Relaxed point defects in CaHfP2O8 (C2/m)

Each is one defect in a periodic cell, named by the atoms that it adds and removes. Nearby atoms may have rearranged, and its site needn't be the most stable one. Unless it was free, the lattice is the bulk crystal's, which may come from another functional.

One O vacancy (Ca8Hf8O63P16), relaxed in r2SCAN:
95
Lattice="8.1794 0 -7.1403 16.3798 0 0.0643 16.3903 -10.6698 7.2368" pbc="T T T"
Ca 16.221 0 -7.053
Ca 24.315 0 -7.009
O 18.456 0 -6.548
P 10.949 0 -5.472
O 11.93 -1.277 -5.268
P 19.236 0 -5.28
P 15.236 -2.677 -5.177
O 20.147 -1.269 -5.175
P 23.438 -2.673 -5.146
O 16.093 -1.393 -4.981
O 24.309 -1.397 -4.947
O 14.142 -2.66 -4.112
O 22.353 -2.667 -4.067
O 10.19 0 -4.068
O 18.369 0 -4.003
Hf 12.153 -2.613 -3.703
Hf 20.379 -2.66 -3.624
Hf 8.291 0 -3.464
Hf 16.425 0 -3.452
Hf 16.453 -5.329 -3.404
Hf 24.642 -5.341 -3.371
O 10.227 -2.67 -3.105
O 6.291 0 -3.057
O 18.443 -2.644 -3.039
O 14.452 0 -3.01
O 22.671 -5.353 -2.932
O 30.861 -5.316 -2.9
O 12.502 -4.043 -2.161
O 20.692 -6.627 -2.129
O 28.887 -6.589 -2.082
O 20.698 -4.08 -2.114
O 12.508 -1.27 -2.125
O 20.734 -1.272 -2.09
P 5.235 0 -1.953
P 21.554 -5.363 -1.887
P 29.743 -5.307 -1.855
O 8.483 -1.397 -1.907
O 16.642 -1.39 -1.884
P 13.378 0 -1.92
O 24.902 -6.736 -1.801
O 33.044 -6.735 -1.799
O 16.712 -3.934 -1.833
O 24.855 -3.935 -1.831
P 9.392 -2.668 -1.81
P 17.585 -2.637 -1.759
O 10.19 -2.67 -0.552
O 5.791 0 -0.555
O 26.561 -8.122 -0.458
O 34.76 -8 -0.455
O 22.055 -5.362 -0.463
O 13.865 -5.307 -0.495
O 18.372 -2.548 -0.49
O 13.935 0 -0.517
Ca 12.437 -2.706 -0.062
Ca 20.627 -7.964 -0.03
Ca 28.832 -7.943 0.016
Ca 20.642 -2.727 -0.016
Ca 16.169 -5.369 0.152
Ca 24.359 -5.3 0.184
O 6.545 -2.735 0.546
O 22.915 -7.993 0.617
O 31.115 -7.935 0.643
O 18.431 -5.321 0.648
O 14.725 -2.677 0.585
O 26.62 -5.349 0.68
P 11.044 -5.333 1.873
P 19.234 -5.337 1.905
O 20.158 -9.401 1.998
O 28.32 -9.393 1.969
P 23.448 -7.997 2.027
O 20.14 -6.612 1.992
O 28.341 -6.596 2.031
O 11.951 -4.058 1.96
O 20.151 -4.074 1.999
P 31.626 -7.993 2.06
O 24.319 -9.273 2.226
O 7.943 -3.929 2.22
O 16.121 -3.947 2.228
O 32.484 -9.277 2.256
O 16.133 -6.741 2.252
O 24.311 -6.722 2.26
O 22.363 -8.003 3.105
O 30.532 -8.01 3.125
O 10.205 -5.326 3.166
O 18.395 -5.344 3.198
Hf 28.544 -8.057 3.534
Hf 20.389 -8.01 3.548
O 18.454 -8.026 4.134
O 26.617 -8 4.132
O 20.744 -9.398 5.083
O 28.899 -9.399 5.112
O 16.653 -9.28 5.288
O 24.873 -9.273 5.33
P 17.596 -8.033 5.413
P 25.783 -8.002 5.427
